Relaxed structures from a DFT study of the ligand transfer F* + SiCl2(CH3)2 → Cl* + SiFCl(CH3)2, which hands Cl to a top In atom (originally bonded to 3 O and 3 F) on fluorinated bixbyite In2O3(111), with 3.4 F per nm²

They can include metastable forms and reference structures, such as a clean host or a free molecule. Learned potentials proposed many of the starting structures, and made any amorphous part.

A slab (C2Cl2F12H6In48O66Si), relaxed in r2SCAN+rVV10 with the first 43 atoms held:
137
Lattice="14.3236 0 0 -7.1618 12.4046 0 0 0 27.5" pbc="T T F"
F 4.151 0.143 6.001
F 12.12 3.526 6
F 5.206 8.733 6
F -0.077 6.39 6.285
F 1.662 9.144 6.285
F -1.592 9.274 6.285
O 3.451 6.006 6.653
O -3.689 6.41 6.653
O 0.23 12.391 6.653
O 8.844 3.03 6.839
O 5.36 3.228 6.839
O 7.274 6.145 6.839
O 10.521 0.148 6.889
O 2.026 3.216 6.889
O 8.93 9.039 6.889
In -1.907 5.341 7.19
In 3.485 8.084 7.189
In -1.586 11.382 7.19
In 3.672 1.929 7.34
In 7.034 1.99 7.258
In 10.812 2.217 7.339
In 9.079 5.097 7.258
In 5.366 5.315 7.258
In 6.993 8.256 7.339
In -0.003 8.269 7.433
In 1.715 5.209 7.535
In -3.512 8.311 7.535
In 1.789 11.287 7.535
In 0.351 2.24 7.654
In -5.401 10.977 7.653
In 5.042 11.591 7.654
O 1.878 0.639 7.798
O 12.827 1.309 7.797
O 6.772 10.455 7.797
O -0.246 4.362 8.107
O 3.502 10.012 8.106
O -3.265 10.432 8.107
O 5.278 0.785 8.201
O 11.001 4.179 8.202
O 5.2 7.438 8.201
O -1.668 7.31 8.318
O 1.661 7.307 8.317
O -0.001 10.191 8.318
O 7.31 2.248 9.329
O 5.442 4.946 9.331
O 8.72 5.212 9.328
O 10.55 1.849 9.533
O 3.478 2.339 9.541
O 7.445 8.218 9.533
O 1.937 4.874 9.709
O -3.912 8.291 9.708
O 1.969 11.648 9.706
O 0.293 2.019 9.835
O -5.564 11.141 9.837
O 5.258 11.644 9.826
In 12.534 1.349 10.14
In 6.877 10.182 10.149
In 2.057 0.872 10.169
In 5.416 1.288 10.209
In 10.497 4.054 10.208
In 5.562 7.061 10.207
In 0.013 4.134 10.319
In -3.584 10.333 10.313
In 3.573 10.337 10.309
In 7.16 4.137 10.364
In 8.756 1.207 10.463
In 3.82 4.212 10.48
In 1.781 6.924 10.472
In 8.897 6.985 10.465
In -2.061 7.397 10.47
In 0.271 10.492 10.47
O -0.298 6.243 10.788
O 1.893 9.029 10.783
O -1.607 9.534 10.789
O -1.919 3.398 10.925
O 5.178 9.036 10.928
O -3.267 12.373 10.935
O 6.874 0.049 11.126
O 10.84 5.937 11.126
O 3.76 6.421 11.128
O 5.599 3.047 11.377
O 8.888 3.331 11.379
O 6.997 6.035 11.378
O 12.623 0.939 12.264
O 1.655 0.98 12.328
O 7.157 10.475 12.291
O 9.122 0.848 12.463
O 0.273 3.931 12.535
O 3.325 4.077 12.486
O 9.025 7.484 12.466
O -3.89 10.216 12.519
O 3.627 10.659 12.513
O 1.484 6.986 12.81
O -1.869 7.626 12.829
O 0.378 10.214 12.822
In -0.346 6.029 12.972
In 2.109 9.089 12.97
In -1.764 9.69 12.974
In -1.71 3.048 13.079
In 5.361 9.394 13.094
In -3.663 12.348 13.102
In 7.141 12.403 13.142
In 7.33 0.012 13.323
In 3.509 6.058 13.319
In 10.647 6.349 13.32
In 10.837 0.18 13.435
In 8.74 9.301 13.448
In 1.907 2.934 13.516
In 8.967 2.958 13.46
In 5.256 3.172 13.457
In 7.285 6.285 13.46
O -2.025 5.048 13.739
O 3.79 8.132 13.751
O -1.775 11.622 13.751
O 7.064 2.118 13.876
O 8.967 5.055 13.876
O 5.473 5.242 13.873
O 3.705 1.838 13.98
O 10.895 2.253 14.015
O 6.92 8.307 14.008
F -0.102 1.892 14.278
F -5.578 11.407 14.323
F 5.494 11.526 14.33
F 2.181 4.848 14.636
F -4.138 8.135 14.645
F 1.955 11.916 14.639
H -0.744 4.394 15.721
H 12.908 1.435 16.371
Cl 1.937 2.224 16.471
H 0.599 5.176 16.583
C -0.273 4.532 16.699
H -1.004 5.026 17.344
C 13.25 1.598 17.394
Si 0.218 2.914 17.439
H 13.636 0.657 17.789
H 12.394 1.901 18.001
Cl 0.791 3.225 19.389

A slab (C2Cl2F12H6In48O66Si), relaxed in r2SCAN+rVV10 with the first 43 atoms held:
137
Lattice="14.3236 0 0 -7.1618 12.4046 0 0 0 27.5" pbc="T T F"
F 4.151 0.143 6.001
F 12.12 3.526 6
F 5.206 8.733 6
F -0.077 6.39 6.285
F 1.662 9.144 6.285
F -1.592 9.274 6.285
O 3.451 6.006 6.653
O -3.689 6.41 6.653
O 0.23 12.391 6.653
O 8.844 3.03 6.839
O 5.36 3.228 6.839
O 7.274 6.145 6.839
O 10.521 0.148 6.889
O 2.026 3.216 6.889
O 8.93 9.039 6.889
In -1.907 5.341 7.19
In 3.485 8.084 7.189
In -1.586 11.382 7.19
In 3.672 1.929 7.34
In 7.034 1.99 7.258
In 10.812 2.217 7.339
In 9.079 5.097 7.258
In 5.366 5.315 7.258
In 6.993 8.256 7.339
In -0.003 8.269 7.433
In 1.715 5.209 7.535
In -3.512 8.311 7.535
In 1.789 11.287 7.535
In 0.351 2.24 7.654
In -5.401 10.977 7.653
In 5.042 11.591 7.654
O 1.878 0.639 7.798
O 12.827 1.309 7.797
O 6.772 10.455 7.797
O -0.246 4.362 8.107
O 3.502 10.012 8.106
O -3.265 10.432 8.107
O 5.278 0.785 8.201
O 11.001 4.179 8.202
O 5.2 7.438 8.201
O -1.668 7.31 8.318
O 1.661 7.307 8.317
O -0.001 10.191 8.318
O 7.312 2.247 9.329
O 5.447 4.946 9.33
O 8.719 5.209 9.329
O 10.554 1.846 9.535
O 3.478 2.339 9.537
O 7.445 8.218 9.536
O 1.935 4.873 9.706
O -3.913 8.29 9.707
O 1.971 11.645 9.706
O 0.293 2.021 9.834
O -5.561 11.137 9.834
O 5.259 11.649 9.831
In 2.057 0.868 10.158
In 5.42 1.286 10.209
In 12.538 1.35 10.156
In 10.497 4.05 10.21
In 5.561 7.064 10.209
In 6.878 10.185 10.152
In 0 4.139 10.312
In -3.58 10.334 10.31
In 3.573 10.337 10.311
In 7.159 4.134 10.369
In 8.758 1.206 10.464
In 3.822 4.214 10.467
In 1.783 6.921 10.471
In 8.898 6.981 10.463
In -2.062 7.397 10.47
In 0.274 10.489 10.47
O -0.296 6.253 10.787
O 1.894 9.025 10.788
O -1.604 9.533 10.786
O -1.925 3.394 10.933
O 5.178 9.039 10.929
O -3.263 12.375 10.932
O 6.878 0.045 11.124
O 10.842 5.934 11.126
O 3.76 6.42 11.129
O 5.598 3.041 11.381
O 8.886 3.33 11.382
O 6.995 6.034 11.381
O 1.658 0.964 12.309
O 12.646 0.951 12.296
O 7.159 10.482 12.293
O 9.124 0.846 12.464
O 0.262 3.941 12.508
O 3.332 4.072 12.469
O 9.029 7.474 12.466
O -3.884 10.215 12.511
O 3.624 10.662 12.515
O 1.489 6.972 12.825
O -1.874 7.629 12.83
O 0.379 10.209 12.825
In -0.351 6.033 12.973
In 2.111 9.085 12.974
In -1.762 9.692 12.97
In -1.701 3.058 13.103
In 5.359 9.4 13.095
In -3.662 12.351 13.098
In 14.313 0.001 13.176
In 7.335 0.011 13.32
In 3.5 6.045 13.324
In 10.648 6.344 13.321
In 10.839 0.183 13.445
In 8.738 9.295 13.423
In 1.894 2.925 13.45
In 8.961 2.958 13.463
In 5.239 3.161 13.463
In 7.277 6.279 13.462
O -2.021 5.055 13.747
O 3.792 8.126 13.747
O -1.772 11.629 13.738
O 7.055 2.115 13.874
O 8.962 5.056 13.877
O 5.462 5.233 13.875
O 3.665 1.838 14.018
O 10.89 2.258 14.004
O 6.918 8.304 14
F 0.013 1.923 14.294
F -5.562 11.388 14.305
F 5.497 11.499 14.326
F 2.171 4.758 14.636
F -4.145 8.163 14.648
F 1.954 11.913 14.637
H -3.592 10.614 15.807
H 7.666 9.672 16.203
H -3.399 12.316 16.283
C -3.607 11.309 16.65
Cl 0.74 0.433 16.994
C 8.12 9.667 17.197
H 8.776 8.796 17.271
H -2.803 11.023 17.33
Si -5.248 11.218 17.515
H 7.314 9.559 17.924
Cl -4.915 11.369 19.543

A slab (ClF11In48O66), relaxed in r2SCAN+rVV10 with the first 43 atoms held:
126
Lattice="14.3236 0 0 -7.1618 12.4046 0 0 0 27.5" pbc="T T F"
F 4.151 0.143 6.001
F 12.12 3.526 6
F 5.206 8.733 6
F -0.077 6.39 6.285
F 1.662 9.144 6.285
F -1.592 9.274 6.285
O 3.451 6.006 6.653
O -3.689 6.41 6.653
O 0.23 12.391 6.653
O 8.844 3.03 6.839
O 5.36 3.228 6.839
O 7.274 6.145 6.839
O 10.521 0.148 6.889
O 2.026 3.216 6.889
O 8.93 9.039 6.889
In -1.907 5.341 7.19
In 3.485 8.084 7.189
In -1.586 11.382 7.19
In 3.672 1.929 7.34
In 7.034 1.99 7.258
In 10.812 2.217 7.339
In 9.079 5.097 7.258
In 5.366 5.315 7.258
In 6.993 8.256 7.339
In -0.003 8.269 7.433
In 1.715 5.209 7.535
In -3.512 8.311 7.535
In 1.789 11.287 7.535
In 0.351 2.24 7.654
In -5.401 10.977 7.653
In 5.042 11.591 7.654
O 1.878 0.639 7.798
O 12.827 1.309 7.797
O 6.772 10.455 7.797
O -0.246 4.362 8.107
O 3.502 10.012 8.106
O -3.265 10.432 8.107
O 5.278 0.785 8.201
O 11.001 4.179 8.202
O 5.2 7.438 8.201
O -1.668 7.31 8.318
O 1.661 7.307 8.317
O -0.001 10.191 8.318
O 7.312 2.246 9.328
O 5.449 4.947 9.328
O 8.719 5.21 9.328
O 10.556 1.844 9.538
O 3.476 2.338 9.539
O 7.446 8.218 9.533
O 1.935 4.872 9.708
O -3.912 8.29 9.706
O 1.969 11.645 9.703
O 0.291 2.02 9.836
O -5.562 11.14 9.835
O 5.261 11.651 9.836
In 6.88 10.183 10.15
In 2.054 0.869 10.168
In 5.416 1.286 10.209
In 12.54 1.349 10.163
In 10.494 4.052 10.207
In 5.564 7.066 10.208
In 0.004 4.133 10.319
In -3.582 10.333 10.311
In 3.572 10.335 10.309
In 7.16 4.135 10.365
In 8.756 1.204 10.461
In 3.825 4.216 10.462
In 1.782 6.92 10.471
In 8.898 6.983 10.461
In -2.061 7.397 10.47
In 0.272 10.489 10.469
O -0.297 6.241 10.789
O 1.891 9.023 10.784
O -1.605 9.534 10.784
O -1.93 3.395 10.935
O 5.182 9.041 10.93
O -3.269 12.377 10.938
O 6.872 0.045 11.124
O 10.842 5.933 11.124
O 3.762 6.426 11.124
O 5.601 3.044 11.376
O 8.885 3.327 11.378
O 6.997 6.034 11.376
O 1.647 0.973 12.326
O 12.669 0.962 12.319
O 7.172 10.468 12.291
O 9.12 0.84 12.459
O 0.254 3.912 12.53
O 3.34 4.088 12.463
O 9.028 7.479 12.461
O -3.882 10.212 12.509
O 3.617 10.662 12.501
O 1.488 6.972 12.819
O -1.868 7.629 12.82
O 0.376 10.209 12.822
In -0.349 6.031 12.973
In 2.108 9.087 12.969
In -1.763 9.69 12.97
In -1.741 3.08 13.098
In 5.361 9.399 13.101
In -3.66 12.349 13.105
In 7.162 12.366 13.177
In 7.332 0.006 13.32
In 3.515 6.058 13.323
In 10.645 6.351 13.32
In 10.835 0.178 13.438
In 8.749 9.29 13.444
In 1.934 2.949 13.468
In 8.951 2.959 13.459
In 5.258 3.169 13.457
In 7.284 6.284 13.458
O 3.79 8.134 13.748
O -1.774 11.622 13.75
O -2.027 5.069 13.75
O 7.059 2.11 13.877
O 8.963 5.054 13.872
O 5.474 5.238 13.872
O 3.699 1.844 13.993
O 10.871 2.254 14
O 6.922 8.303 14.003
F -5.536 11.366 14.329
F 5.475 11.441 14.309
F 2.226 4.797 14.648
F -4.132 8.134 14.639
F 1.957 11.909 14.636
Cl 0.037 1.884 14.955
